Relaxed point defects in TiNb5C4 (C2/m)

Each is one defect in a periodic cell, named by the atoms that it adds and removes. Nearby atoms may have rearranged, and its site needn't be the most stable one. Unless it was free, the lattice is the bulk crystal's, which may come from another functional.

One interstitial He atom (C8HeNb10Ti2), relaxed in r2SCAN with the lattice free:
21
Lattice="0.002 -6.2487 0.0021 1.476 3.1261 -6.1189 3.884 1.5564 12.2759" pbc="T T T"
Nb 2.427 -1.565 -0.868
Nb 2.439 1.557 -0.899
C 2.081 -3.118 0.549
C 2.087 -0.013 0.552
Nb 1.667 -4.686 1.958
Nb 1.735 -1.564 2.04
He 3.131 1.547 3.152
Nb 3.594 -3.059 4.226
Nb 3.588 -0.08 4.229
C 3.184 1.558 5.638
C 3.189 -1.57 5.696
Ti 5.324 -1.575 6.204
Ti 5.312 1.562 6.185
Nb 2.84 -3.135 7.126
Nb 2.835 0 7.129
C 4.966 -0.007 7.701
C 4.982 3.117 7.717
Nb 4.585 -1.575 9.248
Nb 4.591 1.56 9.247
C 4.197 -3.13 10.79
C 4.195 -0.009 10.791
